Relaxed structures from a DFT study of the reaction Cl* + H* → HCl(g) (recombinative desorption) at the two atoms of one dimer (Si-Cl and Si-H) on otherwise H-covered Si0.25Ge0.75(001)-2×1, strained to the lattice of Si (−3.0%)

They can include metastable forms and reference structures, such as a clean host or a free molecule. Learned potentials proposed many of the starting structures, and made any amorphous part.

A slab (ClGe83H47Si29), relaxed in r2SCAN+rVV10 with the first 64 atoms held:
160
Lattice="15.3748 0 0 0 15.3748 0 0 0 25" pbc="T T F"
H 1.922 0.773 6
H 5.766 0.773 6
H 9.609 0.773 6
H 13.453 0.773 6
H 1.922 3.07 6
H 5.766 3.07 6
H 9.609 3.07 6
H 13.453 3.07 6
H 1.922 4.617 6
H 9.609 4.617 6
H 13.453 4.617 6
H 5.766 4.654 6.033
H 1.922 6.914 6
H 5.766 6.877 6.033
H 9.609 6.914 6
H 13.453 6.914 6
H 1.922 8.461 6
H 5.766 8.461 6
H 9.609 8.461 6
H 13.453 8.498 6.033
H 13.453 10.72 6.033
H 1.922 10.758 6
H 5.766 10.758 6
H 9.609 10.758 6
H 1.922 12.342 6.033
H 5.766 12.342 6.033
H 9.609 12.305 6
H 13.453 12.305 6
H 1.922 14.564 6.033
H 5.766 14.564 6.033
H 9.609 14.601 6
H 13.453 14.601 6
Ge 1.922 1.922 7.026
Ge 5.766 1.922 7.026
Ge 9.609 1.922 7.026
Ge 13.453 1.922 7.026
Ge 1.922 5.766 7.026
Si 5.766 5.766 7.026
Ge 9.609 5.766 7.026
Ge 13.453 5.766 7.026
Ge 1.922 9.609 7.026
Ge 5.766 9.609 7.026
Ge 9.609 9.609 7.026
Si 13.453 9.609 7.026
Si 1.922 13.453 7.026
Si 5.766 13.453 7.026
Ge 9.609 13.453 7.026
Ge 13.453 13.453 7.026
Ge 0 1.922 8.456
Ge 3.844 1.922 8.456
Si 7.687 1.922 8.456
Ge 11.531 1.922 8.456
Ge 0 5.766 8.456
Si 3.844 5.766 8.456
Ge 7.687 5.766 8.456
Ge 11.531 5.766 8.456
Ge 0 9.609 8.456
Ge 3.844 9.609 8.456
Ge 7.687 9.609 8.456
Si 11.531 9.609 8.456
Ge 0 13.453 8.456
Ge 3.844 13.453 8.456
Si 7.687 13.453 8.456
Ge 11.531 13.453 8.456
Si 7.656 0 9.805
Si 11.561 11.507 9.825
Ge 3.84 0.001 9.902
Ge 11.584 0 9.911
Si 15.344 0.003 9.874
Ge 7.654 3.818 9.874
Ge 11.564 3.846 9.904
Ge 15.336 3.844 9.897
Ge 3.876 3.874 9.867
Ge 0.008 7.687 9.906
Ge 3.846 7.659 9.877
Ge 7.664 7.686 9.896
Ge 11.568 7.713 9.871
Ge 3.833 11.528 9.903
Si 15.372 11.528 9.857
Ge 7.666 11.557 9.873
Ge 1.927 3.858 11.247
Si 1.878 11.507 11.219
Ge 9.654 11.531 11.226
Ge 9.56 15.346 11.209
Si 1.876 15.361 11.201
Ge 9.598 3.845 11.26
Si 1.936 7.713 11.252
Ge 9.622 7.718 11.266
Ge 13.457 11.534 11.292
Ge 5.802 15.371 11.347
Si 13.496 0.027 11.352
Ge 5.763 3.843 11.4
Ge 13.453 3.815 11.431
Ge 5.757 7.677 11.384
Ge 13.464 7.681 11.39
Ge 5.761 11.542 11.385
Ge 1.918 1.881 12.598
Ge 9.582 1.897 12.635
Ge 1.921 5.81 12.637
Si 1.925 9.618 12.566
Si 9.621 9.631 12.616
Ge 1.923 13.442 12.57
Si 9.584 13.445 12.594
Ge 9.631 5.78 12.666
Si 13.452 1.87 12.82
Ge 5.773 9.606 12.848
Ge 13.458 9.636 12.829
Ge 13.453 13.477 12.776
Ge 5.737 1.906 12.868
Ge 5.78 5.769 12.886
Ge 13.493 5.766 12.897
Ge 5.781 13.465 12.874
Ge 0.055 1.917 14.148
Si 3.715 1.893 14.141
Ge 11.466 1.896 14.15
Ge 0.131 9.583 14.127
Ge 3.719 9.617 14.13
Si 7.823 13.44 14.128
Si 3.733 13.468 14.114
Ge 11.414 13.458 14.101
Ge 7.76 1.888 14.229
Si 0.126 5.797 14.183
Ge 3.754 5.767 14.219
Ge 7.795 5.782 14.244
Ge 11.471 5.79 14.24
Ge 7.814 9.634 14.16
Ge 11.425 9.602 14.156
Ge 0.083 13.443 14.151
Ge 0.666 3.864 15.442
Si 0.675 7.679 15.428
Si 8.443 7.728 15.435
Ge 10.807 11.547 15.445
Ge 3.178 11.578 15.425
Si 8.377 11.572 15.412
Si 8.378 15.307 15.424
Ge 3.167 15.36 15.423
Ge 3.145 3.784 15.452
Ge 8.403 3.824 15.536
Ge 10.885 3.818 15.497
Ge 3.106 7.712 15.493
Si 10.837 7.715 15.462
Ge 0.705 11.517 15.456
Ge 0.686 15.372 15.467
Ge 10.811 15.353 15.46
H 0.074 7.726 16.793
H 3.792 11.568 16.831
H 7.788 11.582 16.781
H 7.812 15.246 16.803
H 3.77 15.34 16.834
H 3.715 3.747 16.877
H 0.083 3.843 16.862
H 11.479 3.765 16.913
H 3.685 7.783 16.911
H 11.366 7.771 16.855
H 0.117 11.495 16.874
H 11.406 11.583 16.858
H 11.404 15.314 16.876
H 0.12 15.361 16.894
H 7.845 3.827 16.966
Cl 7.665 7.795 17.365

A slab (Ge83H46Si29), relaxed in r2SCAN+rVV10 with the first 64 atoms held:
158
Lattice="15.3748 0 0 0 15.3748 0 0 0 25" pbc="T T F"
H 1.922 0.773 6
H 5.766 0.773 6
H 9.609 0.773 6
H 13.453 0.773 6
H 1.922 3.07 6
H 5.766 3.07 6
H 9.609 3.07 6
H 13.453 3.07 6
H 1.922 4.617 6
H 9.609 4.617 6
H 13.453 4.617 6
H 5.766 4.654 6.033
H 1.922 6.914 6
H 5.766 6.877 6.033
H 9.609 6.914 6
H 13.453 6.914 6
H 1.922 8.461 6
H 5.766 8.461 6
H 9.609 8.461 6
H 13.453 8.498 6.033
H 13.453 10.72 6.033
H 1.922 10.758 6
H 5.766 10.758 6
H 9.609 10.758 6
H 1.922 12.342 6.033
H 5.766 12.342 6.033
H 9.609 12.305 6
H 13.453 12.305 6
H 1.922 14.564 6.033
H 5.766 14.564 6.033
H 9.609 14.601 6
H 13.453 14.601 6
Ge 1.922 1.922 7.026
Ge 5.766 1.922 7.026
Ge 9.609 1.922 7.026
Ge 13.453 1.922 7.026
Ge 1.922 5.766 7.026
Si 5.766 5.766 7.026
Ge 9.609 5.766 7.026
Ge 13.453 5.766 7.026
Ge 1.922 9.609 7.026
Ge 5.766 9.609 7.026
Ge 9.609 9.609 7.026
Si 13.453 9.609 7.026
Si 1.922 13.453 7.026
Si 5.766 13.453 7.026
Ge 9.609 13.453 7.026
Ge 13.453 13.453 7.026
Ge 0 1.922 8.456
Ge 3.844 1.922 8.456
Si 7.687 1.922 8.456
Ge 11.531 1.922 8.456
Ge 0 5.766 8.456
Si 3.844 5.766 8.456
Ge 7.687 5.766 8.456
Ge 11.531 5.766 8.456
Ge 0 9.609 8.456
Ge 3.844 9.609 8.456
Ge 7.687 9.609 8.456
Si 11.531 9.609 8.456
Ge 0 13.453 8.456
Ge 3.844 13.453 8.456
Si 7.687 13.453 8.456
Ge 11.531 13.453 8.456
Si 7.658 0.001 9.804
Si 11.565 11.507 9.822
Ge 3.842 0.001 9.903
Ge 11.586 0 9.91
Si 15.348 0.003 9.871
Ge 7.643 3.815 9.867
Ge 11.562 3.846 9.904
Ge 15.328 3.845 9.901
Ge 3.872 3.874 9.868
Ge 0.005 7.687 9.907
Ge 3.847 7.658 9.878
Ge 7.674 7.686 9.898
Ge 11.572 7.713 9.876
Ge 3.832 11.527 9.904
Si 15.368 11.526 9.86
Ge 7.663 11.559 9.869
Ge 9.585 3.838 11.246
Ge 1.922 3.858 11.247
Si 1.876 11.506 11.219
Ge 9.653 11.539 11.211
Ge 9.563 15.347 11.207
Si 1.878 15.361 11.201
Si 13.501 0.027 11.347
Si 1.936 7.712 11.251
Ge 9.626 7.721 11.28
Ge 13.453 11.525 11.301
Ge 5.805 15.37 11.348
Ge 5.761 3.839 11.401
Ge 13.445 3.824 11.442
Ge 5.765 7.676 11.38
Ge 13.467 7.681 11.4
Ge 5.763 11.544 11.385
Ge 1.919 1.881 12.597
Ge 9.586 1.898 12.63
Ge 1.921 5.809 12.635
Si 1.924 9.617 12.566
Si 9.646 9.65 12.613
Ge 1.925 13.441 12.569
Si 9.59 13.446 12.589
Ge 9.659 5.766 12.667
Si 13.456 1.869 12.815
Ge 5.774 9.602 12.846
Ge 13.457 13.478 12.77
Ge 5.74 1.905 12.872
Ge 5.783 5.771 12.884
Ge 13.477 5.773 12.922
Ge 13.441 9.63 12.851
Ge 5.785 13.464 12.877
Ge 0.056 1.918 14.148
Si 3.716 1.892 14.141
Ge 11.472 1.9 14.142
Ge 0.129 9.58 14.128
Ge 3.72 9.618 14.13
Si 7.831 13.437 14.125
Si 3.735 13.468 14.113
Ge 11.421 13.457 14.093
Ge 7.768 1.882 14.227
Si 0.126 5.799 14.184
Ge 3.756 5.764 14.217
Ge 11.41 9.542 14.198
Ge 7.814 9.663 14.169
Ge 0.084 13.442 14.15
Ge 7.785 5.743 14.275
Ge 11.459 5.861 14.289
Si 8.823 7.709 15.028
Ge 0.666 3.865 15.441
Si 0.679 7.678 15.432
Ge 10.848 11.538 15.438
Ge 3.177 11.579 15.425
Si 8.42 11.586 15.42
Si 8.389 15.303 15.421
Ge 3.167 15.359 15.423
Ge 3.146 3.783 15.451
Ge 8.454 3.794 15.548
Ge 10.933 3.833 15.49
Ge 3.108 7.71 15.489
Ge 0.704 11.515 15.455
Ge 0.687 15.371 15.465
Ge 10.821 15.354 15.452
Si 11.021 7.73 15.754
H 0.087 7.725 16.799
H 3.794 11.568 16.83
H 7.815 11.584 16.782
H 7.822 15.243 16.8
H 3.771 15.34 16.833
H 3.718 3.748 16.875
H 11.498 3.742 16.916
H 0.087 3.842 16.862
H 3.694 7.781 16.907
H 0.121 11.497 16.875
H 11.422 11.606 16.861
H 11.414 15.316 16.868
H 0.123 15.36 16.894
H 7.873 3.817 16.97

A slab (Ge83H46Si29), relaxed in r2SCAN+rVV10 with the first 64 atoms held:
158
Lattice="15.3748 0 0 0 15.3748 0 0 0 25" pbc="T T F"
H 1.922 0.773 6
H 5.766 0.773 6
H 9.609 0.773 6
H 13.453 0.773 6
H 1.922 3.07 6
H 5.766 3.07 6
H 9.609 3.07 6
H 13.453 3.07 6
H 1.922 4.617 6
H 9.609 4.617 6
H 13.453 4.617 6
H 5.766 4.654 6.033
H 1.922 6.914 6
H 5.766 6.877 6.033
H 9.609 6.914 6
H 13.453 6.914 6
H 1.922 8.461 6
H 5.766 8.461 6
H 9.609 8.461 6
H 13.453 8.498 6.033
H 13.453 10.72 6.033
H 1.922 10.758 6
H 5.766 10.758 6
H 9.609 10.758 6
H 1.922 12.342 6.033
H 5.766 12.342 6.033
H 9.609 12.305 6
H 13.453 12.305 6
H 1.922 14.564 6.033
H 5.766 14.564 6.033
H 9.609 14.601 6
H 13.453 14.601 6
Ge 1.922 1.922 7.026
Ge 5.766 1.922 7.026
Ge 9.609 1.922 7.026
Ge 13.453 1.922 7.026
Ge 1.922 5.766 7.026
Si 5.766 5.766 7.026
Ge 9.609 5.766 7.026
Ge 13.453 5.766 7.026
Ge 1.922 9.609 7.026
Ge 5.766 9.609 7.026
Ge 9.609 9.609 7.026
Si 13.453 9.609 7.026
Si 1.922 13.453 7.026
Si 5.766 13.453 7.026
Ge 9.609 13.453 7.026
Ge 13.453 13.453 7.026
Ge 0 1.922 8.456
Ge 3.844 1.922 8.456
Si 7.687 1.922 8.456
Ge 11.531 1.922 8.456
Ge 0 5.766 8.456
Si 3.844 5.766 8.456
Ge 7.687 5.766 8.456
Ge 11.531 5.766 8.456
Ge 0 9.609 8.456
Ge 3.844 9.609 8.456
Ge 7.687 9.609 8.456
Si 11.531 9.609 8.456
Ge 0 13.453 8.456
Ge 3.844 13.453 8.456
Si 7.687 13.453 8.456
Ge 11.531 13.453 8.456
Si 7.653 0 9.804
Si 11.563 11.508 9.821
Ge 3.836 0.001 9.9
Ge 11.58 0 9.911
Si 15.341 0.003 9.875
Ge 7.655 3.818 9.873
Ge 11.574 3.843 9.897
Ge 15.342 3.844 9.897
Ge 3.886 3.876 9.871
Ge 0.007 7.687 9.906
Ge 3.849 7.659 9.879
Ge 7.659 7.686 9.902
Ge 11.556 7.712 9.873
Si -0.001 11.528 9.856
Ge 3.838 11.526 9.907
Ge 7.662 11.558 9.87
Ge 9.611 3.835 11.244
Ge 1.932 3.858 11.247
Si 1.879 11.507 11.218
Ge 9.654 11.536 11.212
Ge 9.557 15.345 11.208
Si 1.874 15.361 11.201
Si 1.935 7.713 11.251
Ge 9.616 7.72 11.281
Ge 13.456 11.538 11.29
Ge 5.796 15.372 11.342
Si 13.491 0.027 11.353
Ge 13.457 3.811 11.431
Ge 5.773 3.855 11.413
Ge 5.753 7.677 11.396
Ge 13.455 7.681 11.382
Ge 5.766 11.533 11.396
Ge 1.916 1.882 12.597
Ge 9.577 1.897 12.631
Ge 1.919 5.81 12.636
Si 1.923 9.618 12.565
Si 9.59 9.649 12.615
Ge 1.92 13.442 12.569
Si 9.579 13.443 12.589
Ge 9.598 5.762 12.666
Si 13.449 1.87 12.823
Ge 13.459 9.633 12.821
Ge 13.449 13.476 12.778
Ge 5.734 1.905 12.863
Ge 5.8 5.778 12.915
Ge 13.493 5.769 12.891
Ge 5.791 9.6 12.874
Ge 5.776 13.467 12.868
Ge 0.053 1.917 14.148
Si 3.713 1.894 14.14
Ge 11.459 1.892 14.149
Ge 0.128 9.584 14.127
Ge 3.718 9.615 14.128
Si 7.815 13.442 14.121
Si 3.73 13.468 14.112
Ge 11.407 13.453 14.1
Ge 7.753 1.892 14.222
Si 0.123 5.796 14.184
Ge 3.753 5.769 14.218
Ge 7.828 9.572 14.212
Ge 11.427 9.639 14.158
Ge 0.081 13.444 14.151
Ge 11.483 5.744 14.263
Ge 7.812 5.862 14.298
Si 10.435 7.695 15.024
Ge 3.143 3.787 15.45
Ge 0.663 3.863 15.442
Si 0.667 7.679 15.429
Ge 3.175 11.576 15.422
Si 8.336 11.565 15.404
Si 8.37 15.309 15.416
Ge 3.166 15.36 15.421
Ge 8.356 3.84 15.528
Ge 10.836 3.789 15.514
Ge 3.097 7.712 15.492
Ge 0.702 11.519 15.455
Ge 10.764 11.562 15.459
Ge 10.802 15.349 15.458
Ge 0.685 15.372 15.466
Si 8.24 7.745 15.76
H 0.062 7.726 16.791
H 3.785 11.569 16.83
H 7.772 11.605 16.784
H 7.803 15.249 16.795
H 3.767 15.34 16.833
H 3.709 3.746 16.876
H 0.077 3.843 16.861
H 11.458 3.757 16.918
H 3.673 7.784 16.912
H 0.112 11.496 16.873
H 11.386 11.576 16.861
H 11.395 15.312 16.873
H 0.119 15.361 16.894
H 7.832 3.803 16.972
